Relaxed surfaces of Te3Sb5As (P3m1)

Miller indices refer to the conventional cell with roughly a = 4.2 Å, c = 17.7 Å. A slab's termination, or an adsorbate's site, needn't be the most stable one. Unless it was free, the lattice is the bulk crystal's, which may come from another functional.

A (0001) slab (1 As, 5 Sb and 3 Te atoms), relaxed in r2SCAN+rVV10 with the first 3 atoms held:
9
Lattice="4.2427 0 0 -2.1214 3.6743 0 0 0 29.2365" pbc="T T F"
Sb 0 2.45 12.841
Te 2.121 1.225 14.57
Sb 0 0 17.064
Te 0 2.45 7.16
Sb 2.121 1.225 8.849
Te 0 0 10.866
As 0 2.45 18.381
Sb 2.121 1.225 20.577
Sb 0 0 22.122

A (01-12) slab (3 As, 15 Sb and 9 Te atoms), relaxed in r2SCAN+rVV10 with the first 11 atoms held:
27
Lattice="4.2427 0 0 0 19.129 0 0 0 24.3653" pbc="T T F"
Sb 2.121 11.791 10.441
Te 0 14.758 10.532
Sb 2.121 16.815 11.003
Te 0 0.001 11.366
Sb 2.121 2.305 11.735
Te 0 4.371 12.201
Sb 2.121 7.144 12.374
As 0 8.83 12.999
Sb 2.121 11.302 13.297
Sb 0 13.202 13.833
Te 2.121 16.17 13.925
Te 2.121 13.045 7.257
Sb 0 14.949 7.66
Te 2.121 17.573 8.195
Sb 0 0.68 8.384
Te 2.121 2.781 8.828
Sb 0 5.56 9.372
As 2.121 7.241 9.72
Sb 0 9.907 10.114
Sb 0 18.414 14.382
Te 2.121 1.442 14.712
Sb 0 3.938 15.23
Te 2.121 5.831 15.609
Sb 0 8.712 15.782
As 2.121 10.378 15.924
Sb 0 13.303 16.661
Sb 2.121 15.273 16.683

A (01-11) slab (3 As, 15 Sb and 9 Te atoms), relaxed in r2SCAN+rVV10 with the first 11 atoms held:
27
Lattice="4.2427 0 0 -2.1214 18.0393 0 0 0 24.7575" pbc="T T F"
Te 0 4.137 10.423
Te 0 14.652 10.737
Sb 2.121 6.827 11.114
Sb 2.121 16.583 11.587
As 0 8.366 12.045
Te 2.121 0.75 12.379
Sb 2.121 10.738 12.803
Sb 0 2.943 13.173
Sb 0 12.503 13.686
Te 2.121 4.885 14.02
Te 2.121 15.4 14.335
Te 2.121 13.822 7.041
Sb 0 5.701 7.994
Sb 0 15.498 7.951
As 2.121 7.37 8.499
Te 2.121 17.979 8.989
Sb 0 9.761 9.522
Sb 2.121 2.046 9.564
Sb 2.121 11.607 9.942
Sb 0 7.732 14.817
Sb 0 17.474 15.17
As 2.121 9.337 15.314
Te 0 1.602 15.782
Sb 0 12.012 16.475
Sb 2.121 4.081 16.823
Sb 2.121 13.95 16.857
Te 0 5.841 17.638

A (01-11) slab (3 As, 15 Sb and 9 Te atoms), relaxed in r2SCAN+rVV10 with the first 11 atoms held:
27
Lattice="4.2427 0 0 -2.1214 18.0393 0 0 0 24.7575" pbc="T T F"
Te 0 4.137 10.423
Te 0 14.652 10.737
Sb 2.121 6.827 11.114
Sb 2.121 16.583 11.587
As 0 8.366 12.045
Te 2.121 0.75 12.379
Sb 2.121 10.738 12.803
Sb 0 2.943 13.173
Sb 0 12.503 13.686
Te 2.121 4.885 14.02
Te 2.121 15.4 14.335
Te 2.121 13.76 7.072
Sb 0 15.466 7.948
Sb 0 5.714 8.001
As 2.121 7.386 8.504
Te 2.121 17.968 8.988
Sb 0 9.794 9.459
Sb 2.121 2.049 9.563
Sb 2.121 11.617 9.93
Sb 0 7.732 14.784
Sb 0 17.474 15.166
As 2.121 9.347 15.259
Te 0 1.586 15.775
Sb 0 12.027 16.479
Sb 2.121 4.06 16.83
Sb 2.121 13.965 16.859
Te 0 5.778 17.693

A (01-14) slab (4 As, 20 Sb and 12 Te atoms), relaxed in r2SCAN+rVV10 with the first 14 atoms held:
36
Lattice="4.2427 0 0 0 22.9766 0 0 0 25.0227" pbc="T T F"
Te 2.121 2.351 10.457
Sb 0 0.032 10.794
Te 2.121 20.905 10.951
Sb 0 18.042 11.74
Sb 2.121 16.069 11.789
Sb 2.121 11.824 12.135
As 0 13.619 12.234
Te 0 9.123 12.789
Sb 2.121 7.011 12.953
Te 0 4.702 13.282
Sb 2.121 2.382 13.618
Te 0 0.278 13.776
Sb 0 18.419 14.613
Sb 2.121 20.393 14.564
Te 0 4.164 7.196
Sb 2.121 2.055 7.45
Te 0 22.801 7.866
Sb 2.121 20.262 8.167
Te 0 18.288 8.417
Sb 2.121 15.445 8.957
Sb 0 13.588 9.272
Te 2.121 6.785 9.634
As 2.121 11.087 9.566
Sb 0 9.384 9.786
Sb 0 4.79 9.98
As 2.121 15.877 14.831
Sb 0 14.189 15.022
Te 2.121 11.61 15.55
Te 2.121 7.227 15.833
Sb 0 9.686 15.812
Sb 0 4.945 16.279
Te 2.121 2.886 16.567
Sb 0 0.06 16.836
As 0 18.153 17.344
Sb 2.121 21.126 17.293
Sb 2.121 16.461 17.51

A (01-14) slab (4 As, 20 Sb and 12 Te atoms), relaxed in r2SCAN+rVV10 with the first 14 atoms held:
36
Lattice="4.2427 0 0 0 22.9766 0 0 0 25.0227" pbc="T T F"
Te 2.121 2.351 10.457
Sb 0 0.032 10.794
Te 2.121 20.905 10.951
Sb 0 18.042 11.74
Sb 2.121 16.069 11.789
Sb 2.121 11.824 12.135
As 0 13.619 12.234
Te 0 9.123 12.789
Sb 2.121 7.011 12.953
Te 0 4.702 13.282
Sb 2.121 2.382 13.618
Te 0 0.278 13.776
Sb 0 18.419 14.613
Sb 2.121 20.393 14.564
Te 0 4.196 7.194
Sb 2.121 2.062 7.446
Te 0 22.833 7.857
Sb 2.121 20.259 8.157
Te 0 18.292 8.385
Sb 2.121 15.457 8.944
Sb 0 13.597 9.214
As 2.121 11.121 9.562
Sb 0 9.419 9.75
Te 2.121 6.793 9.754
Sb 0 4.762 9.977
As 2.121 15.877 14.836
Sb 0 14.177 14.999
Te 2.121 11.605 15.596
Sb 0 9.675 15.816
Te 2.121 7.227 15.881
Sb 0 4.966 16.241
Te 2.121 2.881 16.542
Sb 0 0.057 16.829
Sb 2.121 21.12 17.293
As 0 18.141 17.355
Sb 2.121 16.454 17.518
